Relaxed structures: I4/mmm Sm2O2Te(102) on F-43m ZnS(100)

2 cells of Sm2O2Te(102) on 8 of ZnS(100), with [010] along [01-1]; the film is strained by +1.4% and −4.9% in the plane and +0.7% along its normal. The learned potential PET-MAD placed the film on the substrate, for up to three pairs of terminations. DFT then relaxed up to 6 Å on each side of the interface, with the rest of the substrate held and the rest of the film rigid, and the same atoms of each slab alone.

The interface (44 O, 56 S, 44 Sm, 22 Te and 56 Zn atoms), relaxed in r2SCAN+rVV10:
222
Lattice="0 7.595 0 -15.19 0 0 0 0 50.4" pbc="T T F"
Zn -13.297 1.901 7.305
Zn -5.702 1.901 7.305
Zn -9.499 5.698 7.305
Zn -1.904 5.698 7.305
S -11.188 1.901 7.501
S -7.809 1.901 7.506
S -3.593 1.901 7.501
S -0.214 1.901 7.506
S -14.985 5.699 7.501
S -11.607 5.699 7.506
S -7.39 5.699 7.501
S -4.012 5.699 7.506
Zn -11.395 0.003 8.892
Zn -7.597 0.001 8.892
Zn -3.8 0.003 8.892
Zn -0.002 0.001 8.892
Zn -11.394 3.799 8.892
Zn -7.597 3.801 8.892
Zn -3.799 3.799 8.892
Zn -0.002 3.801 8.892
S -13.293 0.018 10.244
S -5.698 0.018 10.244
S -13.294 3.783 10.243
S -9.496 3.815 10.244
S -5.699 3.783 10.243
S -1.901 3.815 10.244
S -9.496 7.58 10.243
S -1.901 7.58 10.243
Zn -13.291 1.901 11.604
Zn -9.493 1.899 11.582
Zn -5.696 1.901 11.604
Zn -1.898 1.899 11.582
Zn -13.291 5.696 11.582
Zn -9.493 5.698 11.604
Zn -5.696 5.696 11.582
Zn -1.898 5.698 11.604
S -11.393 1.899 12.926
S -7.595 1.899 12.926
S -3.798 1.899 12.926
S 0 1.899 12.926
S -11.393 5.696 12.926
S -7.595 5.696 12.926
S -3.798 5.696 12.926
S 0 5.696 12.926
Zn -11.393 0 14.269
Zn -7.595 0 14.269
Zn -3.798 0 14.269
Zn 0 0 14.269
Zn -11.393 3.798 14.269
Zn -7.595 3.798 14.269
Zn -3.798 3.798 14.269
Zn 0 3.798 14.269
S -13.291 0 15.611
S -9.494 0 15.611
S -5.696 0 15.611
S -1.899 0 15.611
S -13.291 3.798 15.611
S -9.494 3.798 15.611
S -5.696 3.798 15.611
S -1.899 3.798 15.611
Zn -13.291 1.899 16.954
Zn -9.494 1.899 16.954
Zn -5.696 1.899 16.954
Zn -1.899 1.899 16.954
Zn -13.291 5.696 16.954
Zn -9.494 5.696 16.954
Zn -5.696 5.696 16.954
Zn -1.899 5.696 16.954
S -11.393 1.899 18.297
S -7.595 1.899 18.297
S -3.798 1.899 18.297
S 0 1.899 18.297
S -11.393 5.696 18.297
S -7.595 5.696 18.297
S -3.798 5.696 18.297
S 0 5.696 18.297
Zn -11.298 0 19.595
Zn -3.905 0 19.645
Zn -0.021 0 19.626
Zn -11.295 3.798 19.642
Zn -3.898 3.797 19.632
Zn -0.008 3.797 19.63
Zn -7.533 0 19.663
Zn -7.582 3.797 19.667
S -13.22 0 20.86
S -13.241 3.799 20.908
S -1.963 3.795 20.882
S -1.963 7.593 20.89
S -9.45 0.002 20.997
S -5.72 0 21.122
S -9.442 3.8 21.066
S -5.732 3.796 21.082
Zn -13.121 1.858 22.185
Zn -2.058 1.903 22.187
Zn -13.121 5.74 22.189
Zn -2.057 5.687 22.186
Zn -9.424 1.827 22.411
Zn -9.422 5.773 22.41
Zn -5.765 1.932 22.517
Zn -5.764 5.661 22.515
S -15.18 1.779 23.295
S -15.181 5.808 23.297
S -11.372 2.059 23.69
S -11.37 5.55 23.691
S -3.759 2.025 23.772
S -3.758 5.558 23.769
S -7.633 1.794 23.961
Zn -14.482 3.793 23.984
S -7.63 5.806 23.959
Zn -8.562 3.801 24.374
Zn -11.55 0.008 24.546
Zn -3.778 7.588 24.696
Sm -1.363 1.887 25.707
Sm -1.367 5.688 25.707
O -9.647 3.811 26.004
O -10.046 0.013 26.075
O -2.459 7.586 26.146
O -2.185 3.786 26.253
Te -13.668 7.584 26.329
Te -13.623 3.789 26.404
Sm -10.821 1.985 26.776
Sm -10.82 5.636 26.774
Sm -7.82 0.019 27.185
Sm -7.663 3.817 27.369
O -8.826 1.915 27.84
O -8.828 5.719 27.842
O -1.257 1.832 27.937
Te -5.09 1.9 27.882
Te -5.092 5.728 27.878
O -1.26 5.737 27.937
Sm -2.297 3.786 28.515
Sm -2.353 7.585 28.583
Sm -14.409 1.858 28.974
Sm -14.413 5.693 28.974
O -7.748 0.025 29.503
Te -11.537 3.826 29.519
Te -11.514 0.033 29.592
O -7.761 3.823 29.577
O -0.239 3.777 29.627
O -0.255 7.575 29.665
Sm -8.747 1.902 30.23
Sm -8.746 5.745 30.229
Sm -5.71 0.026 30.615
Sm -5.691 3.823 30.642
O -14.269 1.889 31.268
O -6.726 1.938 31.314
Te -2.901 1.911 31.292
O -14.269 5.686 31.268
O -6.726 5.736 31.314
Te -2.901 5.709 31.292
Sm -0.027 3.694 31.957
Sm -0.027 7.492 31.957
Sm -12.294 2.033 32.325
Sm -12.294 5.83 32.325
O -13.242 0.04 33.015
Te -9.418 0.013 32.993
O -13.242 3.837 33.015
Te -9.418 3.81 32.993
O -5.596 3.788 32.969
O -5.596 7.585 32.969
Sm -6.543 1.796 33.658
Sm -6.543 5.593 33.658
Sm -3.62 0.134 34.026
Sm -3.62 3.932 34.026
O -12.113 1.889 34.67
O -4.569 1.938 34.716
Te -0.744 1.911 34.694
O -12.113 5.686 34.67
O -4.569 5.736 34.716
Te -0.744 5.709 34.694
Sm -13.06 3.694 35.359
Sm -13.06 7.492 35.359
Sm -10.137 2.033 35.727
Sm -10.137 5.83 35.727
O -11.086 0.04 36.417
Te -7.261 0.013 36.395
O -11.086 3.837 36.417
Te -7.261 3.81 36.395
O -3.439 3.788 36.372
O -3.439 7.585 36.372
Sm -4.387 1.796 37.06
Sm -4.387 5.593 37.06
Sm -1.463 0.134 37.428
Sm -1.463 3.932 37.428
Te -13.777 1.911 38.096
O -9.956 1.889 38.073
O -2.412 1.938 38.118
Te -13.777 5.709 38.096
O -9.956 5.686 38.073
O -2.412 5.736 38.118
Sm -10.919 0.005 38.681
Sm -10.919 3.803 38.681
Sm -7.946 1.896 38.983
Sm -7.946 5.693 38.983
O -8.849 3.795 39.622
O -8.849 7.593 39.622
O -1.251 0.056 39.695
Te -5.095 3.773 39.697
O -1.251 3.854 39.695
Te -5.095 7.57 39.697
Sm -2.255 1.959 40.299
Sm -2.255 5.757 40.299
Sm -14.436 0.051 40.838
Sm -14.436 3.848 40.838
O -7.819 1.894 41.257
O -0.235 1.951 41.322
O -7.819 5.692 41.257
O -0.235 5.749 41.322
Te -11.534 1.902 41.38
Te -11.534 5.7 41.38
Sm -8.782 3.795 41.778
Sm -8.782 7.593 41.778
Sm -5.908 1.895 42.342
Sm -5.908 5.692 42.342
O -6.833 3.794 42.941
O -6.833 7.591 42.941
Te -3.064 0.059 42.99
Te -3.064 3.856 42.99
O -14.696 0.052 43.173
O -14.696 3.85 43.173
Sm -0.491 1.952 43.41
Sm -0.491 5.75 43.41

The strained slab of I4/mmm Sm2O2Te(102) alone (44 O, 44 Sm and 22 Te atoms), relaxed in r2SCAN+rVV10:
110
Lattice="0 7.595 0 -15.19 0 0 0 0 30.72" pbc="T T F"
Sm -0.934 1.879 6.394
Sm -0.934 5.676 6.394
O -1.993 3.777 6.685
O -1.993 7.575 6.685
O -9.727 0.016 6.838
Te -13.534 3.781 6.839
O -9.727 3.814 6.838
Te -13.534 7.579 6.839
Sm -10.738 1.915 7.469
Sm -10.738 5.713 7.469
Sm -7.76 0.018 8.075
Sm -7.76 3.815 8.075
Te -5.059 1.909 8.529
O -1.161 1.877 8.541
Te -5.059 5.707 8.529
O -1.161 5.675 8.541
O -8.813 1.917 8.644
O -8.813 5.714 8.644
Sm -2.253 3.777 9.061
Sm -2.253 7.575 9.061
Sm -14.325 1.87 9.644
Sm -14.325 5.667 9.644
Te -11.522 0.021 10.237
Te -11.522 3.819 10.237
O -7.733 0.021 10.299
O -7.733 3.818 10.299
O -0.202 3.77 10.273
O -0.202 7.568 10.273
Sm -8.726 1.92 10.982
Sm -8.726 5.717 10.982
Sm -5.644 0.02 11.305
Sm -5.644 3.818 11.305
O -14.223 1.884 11.936
O -14.223 5.681 11.936
O -6.679 1.933 11.981
Te -2.854 1.907 11.959
O -6.679 5.731 11.981
Te -2.854 5.704 11.959
Sm -15.17 3.689 12.624
Sm -15.17 7.487 12.624
Sm -12.247 2.028 12.992
Sm -12.247 5.825 12.992
O -5.549 3.783 13.637
O -5.549 7.58 13.637
O -13.196 0.035 13.682
Te -9.371 0.008 13.66
O -13.196 3.832 13.682
Te -9.371 3.805 13.66
Sm -6.497 1.791 14.325
Sm -6.497 5.588 14.325
Sm -3.574 0.129 14.694
Sm -3.574 3.927 14.694
O -12.066 1.884 15.338
O -12.066 5.681 15.338
O -4.522 1.933 15.383
Te -0.698 1.907 15.361
O -4.522 5.731 15.383
Te -0.698 5.704 15.361
Sm -13.013 3.689 16.026
Sm -13.013 7.487 16.026
Sm -10.09 2.028 16.395
Sm -10.09 5.825 16.395
O -3.393 3.783 17.039
O -3.393 7.58 17.039
O -11.039 0.035 17.084
Te -7.214 0.008 17.062
O -11.039 3.832 17.084
Te -7.214 3.805 17.062
Sm -4.34 1.791 17.727
Sm -4.34 5.588 17.727
Sm -1.417 0.129 18.096
Sm -1.417 3.927 18.096
O -9.909 1.884 18.74
O -9.909 5.681 18.74
Te -13.731 1.907 18.763
O -2.366 1.933 18.785
Te -13.731 5.704 18.763
O -2.366 5.731 18.785
Sm -10.872 0 19.348
Sm -10.872 3.798 19.348
Sm -7.899 1.891 19.65
Sm -7.899 5.688 19.65
O -8.803 3.79 20.289
O -8.803 7.588 20.289
O -1.204 0.051 20.362
Te -5.049 3.768 20.365
O -1.204 3.849 20.362
Te -5.049 7.565 20.365
Sm -2.208 1.954 20.966
Sm -2.208 5.752 20.966
Sm -14.389 0.046 21.506
Sm -14.389 3.844 21.506
O -7.772 1.889 21.924
O -7.772 5.687 21.924
Te -11.487 1.897 22.048
O -0.188 1.946 21.989
Te -11.487 5.695 22.048
O -0.188 5.744 21.989
Sm -8.736 3.79 22.445
Sm -8.736 7.588 22.445
Sm -5.862 1.89 23.009
Sm -5.862 5.687 23.009
O -6.787 3.789 23.609
O -6.787 7.586 23.609
Te -3.018 0.054 23.657
Te -3.018 3.851 23.657
O -14.65 0.048 23.84
O -14.65 3.845 23.84
Sm -0.444 1.947 24.077
Sm -0.444 5.745 24.077

The interface (44 O, 56 S, 44 Sm, 22 Te and 56 Zn atoms), relaxed in r2SCAN+rVV10:
222
Lattice="0 7.595 0 -15.19 0 0 0 0 51.84" pbc="T T F"
S -7.599 1.899 6.729
S -0.004 1.899 6.729
S -11.397 5.696 6.729
S -3.802 5.696 6.729
Zn -7.599 0.452 8.338
Zn -0.004 0.452 8.338
Zn -7.597 3.349 8.337
Zn -0.002 3.349 8.337
Zn -11.396 4.25 8.338
Zn -3.801 4.25 8.338
Zn -11.395 7.146 8.337
Zn -3.8 7.146 8.337
S -13.294 0.003 9.6
S -9.5 0.003 9.602
S -5.699 0.003 9.6
S -1.905 0.003 9.602
S -13.297 3.801 9.602
S -9.496 3.8 9.6
S -5.702 3.801 9.602
S -1.901 3.8 9.6
Zn -13.268 1.902 10.954
Zn -9.522 1.902 10.956
Zn -5.673 1.902 10.954
Zn -1.927 1.902 10.956
Zn -13.32 5.699 10.956
Zn -9.471 5.699 10.954
Zn -5.725 5.699 10.956
Zn -1.876 5.699 10.954
S -11.395 1.899 12.311
S -7.598 1.899 12.282
S -3.8 1.899 12.311
S -0.003 1.899 12.282
S -11.395 5.696 12.282
S -7.598 5.697 12.311
S -3.8 5.696 12.282
S -0.003 5.697 12.311
Zn -11.393 0 13.637
Zn -7.595 0 13.637
Zn -3.798 0 13.637
Zn 0 0 13.637
Zn -11.393 3.798 13.637
Zn -7.595 3.798 13.637
Zn -3.798 3.798 13.637
Zn 0 3.798 13.637
S -13.291 0 14.98
S -9.494 0 14.98
S -5.696 0 14.98
S -1.899 0 14.98
S -13.291 3.798 14.98
S -9.494 3.798 14.98
S -5.696 3.798 14.98
S -1.899 3.798 14.98
Zn -13.291 1.899 16.322
Zn -9.494 1.899 16.322
Zn -5.696 1.899 16.322
Zn -1.899 1.899 16.322
Zn -13.291 5.696 16.322
Zn -9.494 5.696 16.322
Zn -5.696 5.696 16.322
Zn -1.899 5.696 16.322
S -11.393 1.899 17.665
S -7.595 1.899 17.665
S -3.798 1.899 17.665
S 0 1.899 17.665
S -11.393 5.696 17.665
S -7.595 5.696 17.665
S -3.798 5.696 17.665
S 0 5.696 17.665
Zn -11.393 0 19.007
Zn -7.595 0 19.007
Zn -3.798 0 19.007
Zn 0 0 19.007
Zn -11.393 3.798 19.007
Zn -7.595 3.798 19.007
Zn -3.798 3.798 19.007
Zn 0 3.798 19.007
S -5.71 3.782 20.324
S -9.477 3.864 20.344
S -5.726 7.54 20.341
S -9.486 7.576 20.338
S -1.881 7.564 20.329
S -13.294 0.01 20.38
S -1.877 3.787 20.38
S -13.3 3.851 20.36
Zn -9.555 1.904 21.594
Zn -5.813 1.883 21.598
Zn -1.755 1.836 21.665
Zn -13.182 1.953 21.703
Zn -5.822 5.633 21.677
Zn -1.722 5.715 21.704
Zn -13.235 5.706 21.804
Zn -9.648 5.742 21.77
S -3.829 1.757 22.789
S -3.798 5.655 22.88
S -7.638 1.908 23.049
S -11.295 2.156 22.984
S -15.118 1.888 23.107
S -7.66 5.666 23.133
S -11.411 5.685 23.23
S -15.149 5.827 23.215
Zn -3.553 3.687 23.922
Zn -11.644 0.168 23.983
Zn -4.155 7.534 24.123
Zn -7.068 0.033 24.24
Zn -0.462 3.859 24.214
Zn -8.204 3.749 24.358
Zn -14.919 0.357 24.896
S -2.175 3.263 25.563
S -12.727 1.021 25.796
S -5.525 7.508 25.824
Zn -11.239 2.704 26.167
S -9.226 3.65 26.293
Te -0.63 6.894 27.018
Sm -3.276 1.153 27.632
Sm -3.15 4.901 27.717
O -11.67 3.004 28.069
O -4.204 3.05 28.195
O -11.704 6.717 28.255
O -4.059 6.803 28.254
Te -0.227 3.087 28.471
Sm -12.673 1.043 28.745
Sm -12.656 4.858 28.901
Sm -9.561 3.004 29.345
Sm -9.674 6.773 29.403
O -10.71 1.134 29.892
Te -6.985 1.093 29.938
O -3.088 1.133 29.873
O -3.075 4.891 29.936
O -10.702 4.84 29.978
Te -6.968 4.93 29.98
Sm -4.222 3.01 30.484
Sm -4.176 6.813 30.499
Sm -1.122 1.136 31.024
Sm -1.111 4.848 31.058
Te -13.6 6.826 31.354
O -9.608 3.006 31.624
O -9.687 6.81 31.633
O -2.103 6.798 31.639
Te -13.363 3.022 31.733
O -2.16 2.984 31.712
Sm -10.627 1.14 32.29
Sm -10.622 4.883 32.327
Sm -7.562 3.021 32.685
Sm -7.582 6.822 32.682
Te -4.792 1.114 33.347
O -0.97 1.092 33.324
Te -4.792 4.912 33.347
O -0.97 4.889 33.324
O -8.617 1.141 33.369
O -8.617 4.939 33.369
Sm -1.917 2.897 34.012
Sm -1.917 6.695 34.012
Sm -14.184 1.236 34.381
Sm -14.184 5.033 34.381
Te -11.308 3.013 35.048
O -7.487 2.99 35.025
Te -11.308 6.81 35.048
O -7.487 6.788 35.025
O -15.133 3.04 35.07
O -15.133 6.837 35.07
Sm -8.434 0.998 35.714
Sm -8.434 4.796 35.714
Sm -5.511 3.134 36.082
Sm -5.511 6.932 36.082
O -14.003 1.092 36.726
Te -2.635 1.114 36.749
O -14.003 4.889 36.726
Te -2.635 4.912 36.749
O -6.46 1.141 36.772
O -6.46 4.939 36.772
Sm -14.951 2.897 37.415
Sm -14.951 6.695 37.415
Sm -12.027 1.236 37.783
Sm -12.027 5.033 37.783
O -5.33 2.99 38.427
O -5.33 6.788 38.427
O -12.976 3.04 38.473
Te -9.151 3.013 38.45
O -12.976 6.837 38.473
Te -9.151 6.81 38.45
Sm -6.277 0.998 39.116
Sm -6.277 4.796 39.116
Sm -3.354 3.134 39.484
Sm -3.354 6.932 39.484
O -11.846 1.092 40.128
O -11.846 4.889 40.128
O -4.303 1.141 40.174
Te -0.478 1.114 40.152
O -4.303 4.939 40.174
Te -0.478 4.912 40.152
Sm -12.809 3.005 40.736
Sm -12.809 6.803 40.736
Sm -9.836 1.098 41.038
Sm -9.836 4.896 41.038
O -10.74 2.998 41.677
O -10.74 6.796 41.677
Te -6.986 2.975 41.753
O -3.142 3.057 41.751
Te -6.986 6.773 41.753
O -3.142 6.854 41.751
Sm -4.145 1.162 42.355
Sm -4.145 4.96 42.355
Sm -1.137 3.051 42.894
Sm -1.137 6.849 42.894
O -9.709 1.097 43.313
O -9.709 4.894 43.313
Te -13.424 1.105 43.436
O -2.126 1.154 43.377
Te -13.424 4.902 43.436
O -2.126 4.951 43.377
Sm -10.673 2.998 43.834
Sm -10.673 6.795 43.834
Sm -7.799 1.097 44.398
Sm -7.799 4.895 44.398
O -8.724 2.996 44.997
Te -4.955 3.059 45.046
O -8.724 6.794 44.997
Te -4.955 6.856 45.046
O -1.397 3.053 45.228
O -1.397 6.85 45.228
Sm -2.381 1.155 45.465
Sm -2.381 4.952 45.465
